Relaxed crystal structures

Sr2TiTaO6 (P21/c), relaxed in r2SCAN+U:
{"group": "P2_1/n", "cell": {"a": 5.646, "b": 5.621, "c": 8.017, "beta": 89.6}, "sites": [["Sr", "4e", 0.5024, 0.5171, 0.2514], ["Ti", "2c", 0, 0.5, 0], ["Ta", "2b", 0.5, 0, 0], ["O", "4e", 0.2305, 0.2194, 0.9752], ["O", "4e", 0.2763, 0.7246, 0.9784], ["O", "4e", 0.4531, 0.9982, 0.2456]]}

AcTiO3 (Pnma), relaxed in r2SCAN+U:
{"group": "Pbnm", "cell": {"a": 5.712, "b": 5.655, "c": 8.165}, "sites": [["Ac", "4c", 0.9967, 0.0311, 0.25], ["Ti", "4b", 0.5, 0, 0], ["O", "4c", 0.0621, 0.5002, 0.25], ["O", "8d", 0.7227, 0.2893, 0.0301]]}

Sr2CrTiO6 (Cmmm), relaxed in r2SCAN+U:
{"group": "Cmmm", "cell": {"a": 7.756, "b": 10.932, "c": 5.457}, "sites": [["Sr", "4e", 0.25, 0.25, 0], ["Sr", "4h", 0.2493, 0, 0.5], ["Cr", "2a", 0, 0, 0], ["Cr", "2b", 0.5, 0, 0], ["Ti", "4j", 0, 0.2528, 0.5], ["O", "4f", 0.25, 0.25, 0.5], ["O", "4g", 0.2571, 0, 0], ["O", "8n", 0, 0.1217, 0.2452], ["O", "8n", 0, 0.3743, 0.248]]}

CrTiO4 (Cmmm), relaxed in r2SCANh:
{"group": "Cmmm", "cell": {"a": 6.383, "b": 6.414, "c": 2.909}, "sites": [["Cr", "2a", 0, 0, 0], ["Ti", "2c", 0.5, 0, 0.5], ["O", "4g", 0.3023, 0, 0], ["O", "4j", 0, 0.1899, 0.5]]}

SrCaCrTiO6 (Pc), relaxed in r2SCAN+U:
{"group": "Pc", "cell": {"a": 7.631, "b": 5.418, "c": 5.434, "beta": 89.88}, "sites": [["Ca", "2a", 0.243, 0.7491, 0.03], ["Sr", "2a", 0.7588, 0.7526, 0.9888], ["Cr", "2a", 0.0055, 0.2483, 0.0027], ["Ti", "2a", 0.4965, 0.2484, 0.006], ["O", "2a", 0.2461, 0.8084, 0.4902], ["O", "2a", 0.7551, 0.7103, 0.5053], ["O", "2a", 0.0332, 0.4837, 0.2826], ["O", "2a", 0.9833, 0.0133, 0.7283], ["O", "2a", 0.467, 0.4655, 0.2886], ["O", "2a", 0.5187, 0.0333, 0.7181]]}

SrCaCrTiO6 (P42/n), relaxed in r2SCAN+U:
{"group": "P4_2/n", "origin": 2, "cell": {"a": 7.681, "c": 7.598}, "sites": [["Sr", "4e", 0.25, 0.75, 0.7622], ["Ca", "2a", 0.25, 0.25, 0.25], ["Ca", "2b", 0.25, 0.25, 0.75], ["Ti", "4c", 0, 0, 0], ["Cr", "4d", 0, 0, 0.5], ["O", "8g", 0.9722, 0.5286, 0.2452], ["O", "8g", 0.7483, 0.9754, 0.53], ["O", "8g", 0.745, 0.0211, 0.9761]]}
